Relaxed structures from a DFT study of an adatom of S on the Se face on free-standing monolayer MoSSe (Janus 2H)

They can include metastable forms and reference structures, such as a clean host or a free molecule. Learned potentials proposed many of the starting structures, and made any amorphous part.

A slab (Mo36S37Se36, charge -2), relaxed in r2SCAN+rVV10:
109
Lattice="19.4219 0 0 -9.7109 16.8198 0 0 0 19" pbc="T T F"
S 17.844 0.919 6.826
Se -0.042 1.843 8.86
Se 16.217 1.851 8.879
Se -1.617 4.66 8.937
Se -3.236 7.468 8.944
Se 0.001 7.467 8.944
Se -4.859 10.277 8.943
Se -1.618 10.277 8.935
Se 1.623 10.276 8.943
Se -6.481 13.086 8.944
Se -3.238 13.083 8.935
Se 0.002 13.082 8.935
Se 3.245 13.085 8.944
Se -8.103 15.891 8.937
Se -4.862 15.89 8.944
Se -1.618 15.889 8.942
Se 1.626 15.889 8.944
Se 4.867 15.89 8.937
Se 8.094 15.934 8.862
Se 3.215 1.874 8.958
Se 6.468 1.871 8.954
Se 9.717 1.872 8.954
Se 12.968 1.873 8.957
Se 1.613 4.651 8.958
Se 4.85 4.669 8.964
Se 8.093 4.673 8.962
Se 11.335 4.669 8.964
Se 14.573 4.653 8.958
Se 3.237 7.468 8.954
Se 6.475 7.475 8.962
Se 9.711 7.475 8.962
Se 12.949 7.469 8.954
Se 4.862 10.283 8.954
Se 8.093 10.285 8.965
Se 11.324 10.283 8.954
Se 6.49 13.098 8.958
Se 9.696 13.099 8.959
Mo 3.234 0.001 10.635
Mo 12.952 0 10.635
Mo 16.205 0.009 10.618
Mo 19.402 0.011 10.616
Mo 8.093 2.798 10.645
Mo 11.333 2.798 10.65
Mo 17.806 2.782 10.617
Mo -3.235 5.603 10.636
Mo 0 5.604 10.636
Mo -4.851 8.411 10.636
Mo -1.617 8.413 10.629
Mo 1.615 8.411 10.636
Mo 4.852 8.412 10.646
Mo 11.334 8.413 10.646
Mo -6.471 11.216 10.636
Mo -3.234 11.214 10.626
Mo -0.001 11.214 10.626
Mo 3.235 11.216 10.636
Mo -8.094 14.019 10.636
Mo -4.852 14.015 10.629
Mo -1.618 14.014 10.625
Mo 1.616 14.014 10.629
Mo 4.858 14.018 10.636
Mo -3.238 16.816 10.635
Mo 0.002 16.816 10.635
Mo 1.61 2.799 10.676
Mo 4.854 2.798 10.65
Mo 14.573 2.799 10.671
Mo 3.232 5.607 10.65
Mo 6.473 5.605 10.652
Mo 9.714 5.605 10.651
Mo 12.955 5.607 10.65
Mo 8.093 8.412 10.652
Mo 6.471 11.218 10.651
Mo 9.715 11.218 10.651
Mo 8.092 14.026 10.675
S -1.617 4.661 12.149
S -1.618 10.282 12.149
S -3.234 13.08 12.149
S -0.002 13.08 12.149
S -8.102 15.892 12.149
S 4.866 15.891 12.149
S -0.017 1.858 12.161
S 3.236 1.857 12.173
S 6.475 1.859 12.166
S 9.711 1.859 12.166
S 12.95 1.856 12.172
S 16.203 1.859 12.158
S 1.608 4.678 12.173
S 4.85 4.668 12.171
S 8.093 4.667 12.171
S 11.336 4.668 12.171
S 14.579 4.677 12.173
S -3.229 7.476 12.155
S -0.006 7.476 12.155
S 3.229 7.48 12.166
S 6.47 7.478 12.171
S 9.716 7.478 12.171
S 12.957 7.48 12.166
S -4.848 10.282 12.154
S 1.613 10.282 12.154
S 4.848 10.283 12.167
S 8.093 10.286 12.172
S 11.339 10.284 12.167
S -6.47 13.088 12.155
S 3.234 13.087 12.155
S 6.464 13.089 12.174
S 9.721 13.09 12.173
S -4.858 15.879 12.154
S -1.618 15.878 12.154
S 1.622 15.879 12.154
S 8.093 15.906 12.161

A slab (Mo36S37Se36, charge -1, net moment 1 μB), relaxed in HSE06:
109
Lattice="19.289 0 0 -9.6445 16.7047 0 0 0 19" pbc="T T F"
S 8.04 15.772 6.803
Se 8.037 15.776 8.944
Se 0 1.856 8.971
Se 3.214 1.855 8.981
Se 6.429 1.856 8.982
Se 9.646 1.856 8.982
Se 12.861 1.855 8.982
Se 16.074 1.856 8.971
Se -1.607 4.634 8.979
Se 1.606 4.638 8.98
Se 4.822 4.639 8.982
Se 8.038 4.64 8.983
Se 11.253 4.639 8.982
Se 14.469 4.638 8.98
Se -3.214 7.423 8.979
Se 0 7.423 8.979
Se 3.215 7.424 8.981
Se 6.431 7.425 8.982
Se 9.644 7.425 8.982
Se 12.86 7.424 8.981
Se -4.822 10.209 8.979
Se -1.607 10.208 8.979
Se 1.608 10.209 8.979
Se 4.823 10.211 8.98
Se 8.037 10.209 8.982
Se 11.252 10.211 8.98
Se -6.435 12.996 8.979
Se -3.215 12.992 8.979
Se 0.001 12.992 8.979
Se 3.221 12.996 8.979
Se 6.43 12.992 8.971
Se 9.645 12.993 8.971
Se -8.037 15.777 8.971
Se -4.825 15.776 8.98
Se -1.607 15.777 8.981
Se 1.611 15.776 8.98
Se 4.823 15.777 8.972
Mo 3.219 0.002 10.664
Mo 12.856 0.002 10.664
Mo -1.607 2.781 10.661
Mo 1.611 2.786 10.664
Mo 4.822 2.784 10.664
Mo 8.037 2.783 10.664
Mo 11.253 2.784 10.664
Mo 14.464 2.786 10.664
Mo -3.213 5.569 10.661
Mo -0.001 5.569 10.661
Mo 3.213 5.569 10.663
Mo 6.429 5.569 10.664
Mo 9.646 5.569 10.664
Mo 12.862 5.569 10.663
Mo -4.821 8.353 10.661
Mo -1.607 8.353 10.661
Mo 1.607 8.353 10.661
Mo 4.821 8.354 10.663
Mo 8.037 8.353 10.664
Mo 11.254 8.354 10.663
Mo -6.428 11.137 10.661
Mo -3.214 11.136 10.661
Mo 0 11.136 10.661
Mo 3.214 11.137 10.661
Mo 6.43 11.132 10.664
Mo 9.645 11.132 10.664
Mo -8.039 13.922 10.661
Mo -4.822 13.919 10.661
Mo -1.607 13.919 10.661
Mo 1.608 13.919 10.661
Mo 4.825 13.922 10.661
Mo 8.037 13.938 10.663
Mo -3.215 16.703 10.663
Mo 0.001 16.702 10.663
Mo 6.446 16.695 10.663
Mo 9.629 16.696 10.663
S -0.001 1.851 12.175
S 3.214 1.855 12.178
S 6.43 1.854 12.178
S 9.645 1.854 12.178
S 12.861 1.855 12.179
S 16.076 1.851 12.175
S -1.607 4.637 12.176
S 1.606 4.641 12.178
S 4.821 4.641 12.178
S 8.037 4.64 12.178
S 11.254 4.641 12.178
S 14.47 4.641 12.178
S -3.213 7.425 12.177
S -0.001 7.425 12.177
S 3.213 7.425 12.177
S 6.429 7.425 12.178
S 9.646 7.425 12.178
S 12.862 7.425 12.178
S -4.821 10.209 12.177
S -1.607 10.208 12.176
S 1.607 10.209 12.177
S 4.821 10.21 12.178
S 8.037 10.21 12.178
S 11.254 10.21 12.178
S -6.432 12.994 12.176
S -3.214 12.991 12.177
S 0 12.991 12.177
S 3.218 12.994 12.176
S 6.433 12.996 12.175
S 9.641 12.996 12.175
S -8.041 15.778 12.175
S -4.822 15.774 12.178
S -1.607 15.774 12.178
S 1.608 15.774 12.178
S 4.828 15.778 12.175
S 8.037 15.776 12.197

A slab (Mo36S37Se36, charge -2), relaxed in HSE06:
109
Lattice="19.289 0 0 -9.6445 16.7047 0 0 0 19" pbc="T T F"
S 8.036 15.771 6.689
Se 8.038 15.776 8.868
Se -0.001 1.851 9.025
Se 3.216 1.856 9.044
Se 6.429 1.855 9.05
Se 9.646 1.855 9.05
Se 12.859 1.856 9.045
Se 16.075 1.85 9.026
Se -1.607 4.63 9.042
Se 1.603 4.637 9.045
Se 4.822 4.64 9.05
Se 11.253 4.64 9.05
Se 14.472 4.637 9.045
Se -3.213 7.424 9.049
Se -0.001 7.423 9.049
Se 6.43 7.426 9.05
Se 9.645 7.426 9.05
Se -4.822 10.21 9.049
Se -1.607 10.208 9.05
Se 1.608 10.21 9.049
Se 4.823 10.215 9.045
Se 8.038 10.208 9.045
Se 11.252 10.214 9.045
Se -6.438 12.997 9.042
Se -3.216 12.992 9.049
Se 0.002 12.992 9.049
Se 3.224 12.998 9.042
Se 6.434 12.996 9.026
Se 9.641 12.996 9.026
Se -8.042 15.779 9.026
Se -4.827 15.774 9.045
Se 1.613 15.774 9.045
Se 4.828 15.779 9.026
Se 8.037 4.64 9.053
Se 3.214 7.425 9.05
Se 12.861 7.425 9.05
Se -1.607 15.775 9.05
Mo 3.223 0.01 10.726
Mo 12.852 0.011 10.726
Mo 1.62 2.785 10.726
Mo 4.822 2.784 10.731
Mo 8.037 2.782 10.732
Mo 11.252 2.784 10.731
Mo 14.454 2.785 10.726
Mo 17.682 2.778 10.718
Mo -3.211 5.567 10.728
Mo -0.004 5.567 10.728
Mo 3.21 5.569 10.73
Mo 6.428 5.569 10.732
Mo 9.647 5.569 10.732
Mo 12.865 5.569 10.73
Mo -4.82 8.353 10.731
Mo -1.607 8.353 10.731
Mo 1.606 8.353 10.731
Mo 4.819 8.356 10.73
Mo 8.037 8.353 10.731
Mo 11.256 8.356 10.73
Mo -6.428 11.14 10.728
Mo -3.214 11.136 10.731
Mo 0 11.136 10.731
Mo 3.214 11.141 10.728
Mo 6.436 11.125 10.726
Mo 9.639 11.125 10.726
Mo -4.825 13.918 10.728
Mo -1.607 13.919 10.731
Mo 1.611 13.918 10.728
Mo 4.828 13.924 10.718
Mo 11.247 13.924 10.718
Mo 8.037 14.016 10.703
Mo -3.216 16.7 10.73
Mo 0.002 16.7 10.73
Mo 6.515 16.655 10.703
Mo 9.562 16.657 10.703
S -0.006 1.824 12.216
S 16.081 1.823 12.216
S 3.213 1.855 12.244
S 6.429 1.852 12.245
S 9.646 1.852 12.245
S 12.862 1.855 12.244
S -1.607 4.626 12.24
S 1.602 4.636 12.244
S 4.818 4.641 12.245
S 8.037 4.64 12.245
S 11.256 4.641 12.245
S 14.473 4.636 12.244
S -3.213 7.423 12.245
S -0.001 7.423 12.245
S 3.212 7.426 12.246
S 6.427 7.427 12.245
S 9.648 7.427 12.245
S 12.863 7.426 12.246
S -4.822 10.211 12.245
S -1.607 10.208 12.246
S 1.608 10.211 12.245
S 4.823 10.215 12.244
S 8.037 10.211 12.244
S 11.252 10.215 12.244
S -6.441 12.999 12.24
S -3.217 12.992 12.245
S 0.003 12.992 12.245
S 3.228 13 12.24
S 6.455 13.014 12.217
S 9.62 13.014 12.216
S -8.068 15.788 12.216
S -4.828 15.774 12.244
S -1.607 15.773 12.246
S 1.614 15.774 12.244
S 4.855 15.788 12.216
S 8.038 15.776 12.311

A slab (Mo36S37Se36, charge -2), relaxed in HSE06:
109
Lattice="19.289 0 0 -9.6445 16.7047 0 0 0 19" pbc="T T F"
S 9.224 15.093 6.774
Se 8.153 15.71 8.647
Se 9.649 12.98 8.937
Se -8.023 15.779 8.937
Se 3.212 1.847 8.974
Se 16.075 1.81 9.023
Se -0.023 1.862 8.954
Se 6.43 1.854 8.993
Se 9.65 1.856 9.005
Se 12.868 1.851 9.022
Se -1.619 4.632 8.989
Se 1.598 4.638 8.976
Se 4.82 4.638 8.984
Se 8.039 4.639 8.996
Se 11.255 4.636 9.005
Se 14.469 4.627 9.004
Se -3.217 7.42 8.991
Se -0.005 7.425 8.98
Se 3.212 7.426 8.98
Se 6.43 7.427 8.984
Se 9.646 7.425 8.993
Se 12.861 7.42 8.995
Se -4.819 10.206 8.984
Se -1.607 10.208 8.984
Se 1.604 10.213 8.98
Se 4.82 10.218 8.977
Se 8.043 10.216 8.975
Se 11.255 10.208 8.981
Se -6.424 12.989 8.963
Se -3.211 12.992 8.984
Se 0.003 12.997 8.991
Se 3.216 13.007 8.99
Se 6.413 13.01 8.954
Se -4.82 15.775 8.981
Se -1.603 15.778 8.995
Se 1.62 15.781 9.004
Se 4.863 15.8 9.023
Mo 1.603 2.775 10.646
Mo 6.436 11.145 10.646
Mo -8.04 13.922 10.628
Mo 8.052 13.965 10.587
Mo 9.614 16.67 10.587
Mo 4.815 2.783 10.665
Mo 8.034 2.784 10.678
Mo 11.25 2.785 10.691
Mo 14.468 2.79 10.701
Mo 17.673 2.785 10.671
Mo -3.214 5.571 10.678
Mo -0.006 5.571 10.662
Mo 3.209 5.568 10.66
Mo 6.425 5.571 10.668
Mo 9.643 5.572 10.678
Mo 12.862 5.571 10.683
Mo -4.82 8.355 10.672
Mo -1.608 8.354 10.666
Mo 1.604 8.354 10.661
Mo 4.819 8.358 10.66
Mo 8.034 8.36 10.665
Mo 11.256 8.356 10.672
Mo -6.426 11.138 10.659
Mo -3.213 11.135 10.665
Mo -0.002 11.136 10.667
Mo 3.209 11.14 10.662
Mo 9.649 11.134 10.663
Mo -4.822 13.917 10.659
Mo -1.609 13.918 10.672
Mo 1.605 13.919 10.678
Mo 4.817 13.928 10.672
Mo -6.425 16.702 10.663
Mo -3.216 16.7 10.672
Mo -0.001 16.701 10.683
Mo 3.21 16.7 10.701
Mo 16.07 0.002 10.775
S -0.004 1.817 12.142
S 6.462 13.015 12.142
S 9.63 13.023 12.136
S -8.071 15.774 12.136
S 3.199 1.852 12.173
S 6.418 1.854 12.185
S 9.637 1.854 12.198
S 12.858 1.857 12.21
S 16.084 1.88 12.226
S -1.601 4.641 12.186
S 1.599 4.628 12.167
S 4.812 4.641 12.178
S 8.03 4.645 12.188
S 11.25 4.648 12.198
S 14.47 4.653 12.204
S -3.211 7.431 12.188
S 0.001 7.425 12.178
S 3.212 7.426 12.174
S 6.424 7.433 12.178
S 9.641 7.436 12.185
S 12.861 7.433 12.191
S -4.823 10.215 12.181
S -1.607 10.209 12.182
S 1.607 10.207 12.178
S 4.829 10.222 12.167
S 8.032 10.224 12.173
S 11.257 10.22 12.181
S -6.443 13.001 12.163
S -3.221 12.99 12.181
S -0.004 12.986 12.188
S 3.218 12.987 12.186
S -4.83 15.766 12.181
S -1.614 15.771 12.191
S 1.598 15.768 12.204
S 4.806 15.757 12.226
S 8.067 15.76 12.165

A slab (Mo36S37Se36, charge -1, net moment 1 μB), relaxed in HSE06:
109
Lattice="19.289 0 0 -9.6445 16.7047 0 0 0 19" pbc="T T F"
S 8.772 15.352 6.822
Se 8.1 15.74 8.861
Se 3.22 1.848 8.968
Se 16.074 1.848 8.973
Se 0.001 1.854 8.954
Se 6.435 1.852 8.974
Se 9.651 1.854 8.977
Se 12.865 1.853 8.983
Se -1.606 4.636 8.965
Se 1.611 4.636 8.963
Se 4.827 4.635 8.969
Se 8.043 4.637 8.974
Se 11.257 4.636 8.977
Se 14.471 4.634 8.973
Se -3.211 7.42 8.968
Se 0.004 7.422 8.963
Se 3.22 7.421 8.965
Se 6.437 7.422 8.969
Se 9.65 7.422 8.974
Se 12.864 7.42 8.972
Se -4.816 10.205 8.967
Se -1.602 10.206 8.966
Se 1.611 10.207 8.963
Se 4.828 10.208 8.964
Se 8.047 10.208 8.968
Se 11.259 10.205 8.969
Se -6.424 12.989 8.963
Se -3.209 12.989 8.967
Se 0.006 12.992 8.968
Se 3.22 12.993 8.965
Se 6.432 12.993 8.954
Se 9.654 12.979 8.951
Se -8.02 15.776 8.951
Se -4.816 15.772 8.969
Se -1.601 15.775 8.972
Se 1.615 15.776 8.973
Se 4.829 15.781 8.973
Mo -1.603 2.782 10.645
Mo 1.61 2.779 10.643
Mo 0.004 5.568 10.645
Mo 3.218 5.566 10.647
Mo -1.602 8.35 10.647
Mo 1.611 8.35 10.645
Mo 4.826 8.351 10.647
Mo -6.421 11.133 10.649
Mo -3.208 11.133 10.649
Mo 0.005 11.133 10.647
Mo 3.217 11.134 10.645
Mo 6.435 11.137 10.643
Mo -8.033 13.918 10.641
Mo -4.815 13.915 10.649
Mo 4.827 13.918 10.645
Mo 8.056 13.913 10.626
Mo -9.628 16.693 10.626
Mo 16.069 0.003 10.688
Mo 4.825 2.781 10.652
Mo 8.041 2.781 10.656
Mo 11.255 2.782 10.661
Mo 14.47 2.789 10.662
Mo -3.209 5.567 10.651
Mo 6.433 5.566 10.652
Mo 9.649 5.567 10.656
Mo 12.866 5.568 10.657
Mo -4.815 8.351 10.651
Mo 8.042 8.352 10.652
Mo 11.259 8.351 10.654
Mo 9.656 11.133 10.653
Mo -1.602 13.916 10.651
Mo 1.611 13.917 10.651
Mo -6.421 16.697 10.653
Mo -3.21 16.699 10.654
Mo 0.004 16.7 10.657
Mo 3.212 16.7 10.662
S 8.055 15.767 12.143
S 0.003 1.845 12.152
S 3.213 1.852 12.164
S 6.431 1.852 12.169
S 9.647 1.851 12.173
S 12.864 1.854 12.175
S 16.082 1.863 12.178
S -1.599 4.637 12.162
S 1.609 4.635 12.159
S 4.823 4.638 12.165
S 8.039 4.639 12.17
S 11.257 4.641 12.173
S 14.474 4.645 12.174
S -3.207 7.423 12.166
S 0.006 7.422 12.162
S 3.218 7.423 12.161
S 6.432 7.425 12.165
S 9.649 7.426 12.169
S 12.867 7.425 12.17
S -4.815 10.207 12.165
S -1.601 10.205 12.163
S 1.612 10.205 12.162
S 4.827 10.21 12.159
S 8.04 10.213 12.164
S 11.263 10.208 12.168
S -6.428 12.991 12.16
S -3.21 12.987 12.166
S 0.005 12.986 12.166
S 3.222 12.987 12.162
S 6.441 12.996 12.152
S 9.651 12.996 12.159
S -8.037 15.769 12.159
S -4.817 15.768 12.168
S -1.604 15.77 12.17
S 1.608 15.768 12.174
S 4.82 15.766 12.178

A slab (Mo36S37Se36), relaxed in rev-vdW-DF2:
109
Lattice="19.416 0 0 -9.708 16.8147 0 0 0 19" pbc="T T F"
S 8.086 15.881 6.874
Se 0.008 1.87 8.869
Se 3.237 1.869 8.874
Se 6.472 1.869 8.87
Se 9.708 1.87 8.869
Se 12.943 1.87 8.872
Se 16.174 1.871 8.868
Se -1.618 4.665 8.87
Se 1.62 4.672 8.868
Se 4.855 4.67 8.87
Se 8.09 4.671 8.871
Se 11.325 4.671 8.869
Se 14.56 4.673 8.867
Se -3.236 7.472 8.865
Se 0 7.472 8.865
Se 3.237 7.472 8.867
Se 6.473 7.472 8.87
Se 9.707 7.472 8.87
Se 12.943 7.473 8.867
Se -4.855 10.276 8.865
Se -1.618 10.276 8.864
Se 1.619 10.276 8.864
Se 4.853 10.273 8.867
Se 8.09 10.273 8.873
Se 11.326 10.273 8.868
Se -6.476 13.081 8.869
Se -3.236 13.079 8.864
Se 0.001 13.079 8.864
Se 3.241 13.081 8.869
Se 6.474 13.07 8.869
Se 9.708 13.07 8.869
Se -8.084 15.886 8.869
Se -4.852 15.882 8.868
Se -1.618 15.882 8.867
Se 1.615 15.882 8.866
Se 4.849 15.885 8.868
Se 8.092 15.88 8.978
Mo 0.044 0.025 10.594
Mo 6.473 0 10.576
Mo 9.707 0 10.575
Mo 16.137 0.025 10.593
Mo 1.616 2.809 10.58
Mo 4.856 2.803 10.579
Mo 8.09 2.802 10.577
Mo 11.324 2.804 10.577
Mo 14.564 2.809 10.578
Mo 17.798 2.797 10.58
Mo -3.238 5.606 10.573
Mo 0.001 5.606 10.574
Mo 3.236 5.606 10.576
Mo 6.472 5.605 10.577
Mo 9.708 5.605 10.577
Mo 12.943 5.606 10.575
Mo -4.854 8.408 10.572
Mo -1.618 8.407 10.571
Mo 1.617 8.408 10.572
Mo 4.853 8.406 10.575
Mo 8.09 8.405 10.578
Mo 11.326 8.406 10.576
Mo -6.472 11.208 10.573
Mo -3.236 11.21 10.571
Mo 0 11.21 10.571
Mo 3.236 11.209 10.573
Mo 6.465 11.207 10.579
Mo 9.713 11.207 10.579
Mo -4.852 14.013 10.573
Mo -1.618 14.012 10.571
Mo 1.617 14.014 10.572
Mo 4.859 14.015 10.579
Mo 8.091 13.962 10.593
Mo 11.322 14.015 10.58
Mo -6.467 16.81 10.58
Mo 3.232 16.811 10.578
S 0.006 1.886 12.126
S 3.238 1.869 12.111
S 6.473 1.867 12.111
S 9.707 1.868 12.11
S 12.942 1.869 12.108
S 16.174 1.885 12.125
S -1.618 4.672 12.106
S 1.618 4.678 12.111
S 4.854 4.672 12.111
S 8.09 4.67 12.111
S 11.326 4.672 12.11
S 14.561 4.677 12.11
S -3.236 7.474 12.106
S -0.001 7.475 12.106
S 3.234 7.474 12.108
S 6.471 7.472 12.111
S 9.709 7.472 12.111
S 12.946 7.474 12.108
S -4.852 10.276 12.106
S -1.618 10.276 12.104
S 1.617 10.276 12.105
S 4.849 10.272 12.11
S 8.089 10.273 12.11
S 11.33 10.272 12.111
S -6.47 13.077 12.106
S -3.235 13.077 12.106
S 0 13.078 12.105
S 3.235 13.078 12.105
S 6.46 13.064 12.124
S 9.72 13.064 12.126
S -8.071 15.877 12.126
S -4.848 15.877 12.11
S -1.618 15.879 12.107
S 1.613 15.879 12.109
S 4.836 15.877 12.125
S 8.091 15.881 12.085

A slab (Mo36S37Se36, charge -1, net moment 1 μB), relaxed in rev-vdW-DF2:
109
Lattice="19.416 0 0 -9.708 16.8147 0 0 0 19" pbc="T T F"
S 8.08 15.885 6.774
Se 0.001 1.866 8.962
Se 3.233 1.867 8.971
Se 6.47 1.869 8.967
Se 9.71 1.869 8.967
Se 12.947 1.867 8.97
Se 16.18 1.866 8.962
Se -1.618 4.662 8.967
Se 1.615 4.668 8.967
Se 4.854 4.668 8.967
Se 8.09 4.67 8.968
Se 11.327 4.668 8.967
Se 14.565 4.668 8.967
Se -3.235 7.472 8.964
Se -0.001 7.472 8.964
Se 3.236 7.472 8.966
Se 6.474 7.474 8.966
Se 9.707 7.474 8.966
Se 12.944 7.473 8.967
Se -4.854 10.276 8.963
Se -1.618 10.275 8.963
Se 1.618 10.276 8.963
Se 4.855 10.279 8.965
Se 8.09 10.279 8.968
Se 11.326 10.279 8.965
Se -6.479 13.083 8.966
Se -3.237 13.078 8.963
Se 0.001 13.078 8.963
Se 3.244 13.083 8.964
Se 6.475 13.079 8.96
Se 9.706 13.08 8.96
Se -8.092 15.882 8.961
Se -4.858 15.88 8.966
Se -1.618 15.881 8.967
Se 1.622 15.88 8.966
Se 4.857 15.882 8.96
Se 8.089 15.882 8.954
Mo 3.239 0 10.677
Mo 12.942 -0.001 10.676
Mo 1.619 2.806 10.678
Mo 4.854 2.802 10.676
Mo 8.09 2.801 10.674
Mo 11.327 2.802 10.676
Mo 14.562 2.805 10.677
Mo 17.798 2.798 10.676
Mo -3.234 5.606 10.673
Mo -0.001 5.606 10.673
Mo 3.234 5.605 10.674
Mo 6.471 5.605 10.674
Mo 9.709 5.605 10.674
Mo 12.946 5.605 10.674
Mo -4.852 8.408 10.671
Mo -1.618 8.408 10.67
Mo 1.617 8.408 10.671
Mo 4.853 8.409 10.672
Mo 8.09 8.408 10.674
Mo 11.328 8.409 10.673
Mo -6.47 11.211 10.672
Mo -3.235 11.209 10.67
Mo -0.001 11.209 10.669
Mo 3.234 11.21 10.67
Mo 6.47 11.207 10.675
Mo 9.71 11.207 10.675
Mo -4.854 14.01 10.672
Mo -1.618 14.01 10.67
Mo 1.618 14.01 10.671
Mo 4.858 14.014 10.674
Mo 8.09 14.02 10.683
Mo 11.322 14.014 10.675
Mo -3.236 16.813 10.674
Mo 0.001 16.813 10.673
Mo 6.478 16.811 10.683
Mo 9.702 16.811 10.684
S 0 1.868 12.211
S 3.235 1.867 12.209
S 6.472 1.866 12.207
S 9.709 1.866 12.207
S 12.946 1.867 12.208
S 16.181 1.868 12.212
S -1.618 4.669 12.206
S 1.616 4.674 12.209
S 4.853 4.672 12.207
S 8.09 4.671 12.206
S 11.328 4.671 12.207
S 14.565 4.674 12.208
S -3.235 7.475 12.205
S -0.001 7.475 12.205
S 3.234 7.475 12.205
S 6.471 7.475 12.206
S 9.71 7.474 12.206
S 12.947 7.475 12.206
S -4.852 10.276 12.205
S -1.618 10.276 12.204
S 1.616 10.276 12.204
S 4.85 10.276 12.206
S 8.09 10.277 12.207
S 11.33 10.276 12.207
S -6.473 13.079 12.205
S -3.235 13.076 12.204
S -0.001 13.076 12.204
S 3.238 13.079 12.203
S 6.472 13.078 12.209
S 9.708 13.078 12.21
S -8.09 15.88 12.211
S -4.853 15.876 12.208
S -1.618 15.877 12.205
S 1.617 15.876 12.207
S 4.854 15.879 12.21
S 8.09 15.88 12.226

A slab (Mo36S37Se36, charge -2), relaxed in rev-vdW-DF2:
109
Lattice="19.416 0 0 -9.708 16.8147 0 0 0 19" pbc="T T F"
S 9.373 15.14 6.771
Se 8.176 15.831 8.758
Se 9.703 13.089 8.92
Se -8.101 15.879 8.92
Se 16.186 1.837 8.986
Se -0.013 1.862 8.951
Se 3.228 1.856 8.968
Se 6.468 1.866 8.978
Se 9.71 1.868 8.982
Se 12.951 1.864 8.991
Se -1.623 4.661 8.971
Se 1.61 4.666 8.966
Se 4.85 4.667 8.972
Se 8.09 4.671 8.979
Se 11.327 4.669 8.982
Se 14.565 4.661 8.978
Se -3.238 7.47 8.971
Se -0.003 7.474 8.964
Se 3.235 7.474 8.968
Se 6.473 7.478 8.972
Se 9.707 7.478 8.978
Se 12.943 7.473 8.975
Se -4.855 10.277 8.967
Se -1.618 10.276 8.966
Se 1.616 10.278 8.964
Se 4.854 10.285 8.966
Se 8.097 10.289 8.968
Se 11.323 10.284 8.968
Se -6.478 13.081 8.953
Se -3.237 13.078 8.967
Se 0.002 13.082 8.971
Se 3.242 13.088 8.971
Se 6.471 13.093 8.951
Se -4.863 15.88 8.968
Se -1.619 15.882 8.976
Se 1.628 15.882 8.978
Se 4.884 15.891 8.985
Mo 11.314 14.019 10.65
Mo 8.101 14.051 10.635
Mo 9.68 16.785 10.635
Mo 1.613 2.796 10.666
Mo 4.846 2.802 10.68
Mo 8.087 2.801 10.684
Mo 11.326 2.802 10.69
Mo 14.565 2.805 10.694
Mo 17.791 2.799 10.678
Mo -3.234 5.606 10.68
Mo -0.005 5.61 10.672
Mo 3.229 5.606 10.673
Mo 6.466 5.608 10.679
Mo 9.707 5.608 10.684
Mo 12.948 5.607 10.684
Mo -4.852 8.41 10.677
Mo -1.618 8.409 10.673
Mo 1.614 8.41 10.671
Mo 4.85 8.413 10.673
Mo 8.086 8.415 10.68
Mo 11.329 8.413 10.681
Mo -6.471 11.212 10.67
Mo -3.234 11.209 10.672
Mo -0.002 11.209 10.673
Mo 3.229 11.212 10.672
Mo 6.475 11.217 10.666
Mo 9.713 11.211 10.685
Mo -4.855 14.01 10.67
Mo -1.619 14.009 10.677
Mo 1.618 14.01 10.681
Mo 4.853 14.02 10.678
Mo -6.471 16.81 10.685
Mo -3.239 16.809 10.681
Mo 0 16.811 10.684
Mo 3.235 16.811 10.694
Mo 6.486 16.806 10.733
S -0.004 1.845 12.188
S 3.222 1.867 12.209
S 6.463 1.865 12.212
S 9.705 1.865 12.218
S 12.946 1.867 12.223
S 16.187 1.872 12.228
S -1.614 4.669 12.209
S 1.609 4.665 12.201
S 4.845 4.673 12.209
S 8.085 4.674 12.213
S 11.327 4.675 12.218
S 14.566 4.677 12.22
S -3.233 7.477 12.21
S -0.001 7.476 12.206
S 3.231 7.476 12.205
S 6.466 7.48 12.209
S 9.707 7.482 12.212
S 12.948 7.479 12.213
S -4.853 10.282 12.206
S -1.618 10.276 12.207
S 1.615 10.275 12.206
S 4.855 10.286 12.201
S 8.084 10.288 12.209
S 11.334 10.285 12.212
S -6.485 13.085 12.194
S -3.241 13.074 12.206
S -0.002 13.073 12.21
S 3.24 13.075 12.21
S 6.49 13.094 12.188
S 9.699 13.102 12.186
S -8.115 15.877 12.186
S -4.858 15.869 12.212
S -1.621 15.874 12.214
S 1.614 15.873 12.22
S 4.853 15.873 12.229
S 8.108 15.87 12.215
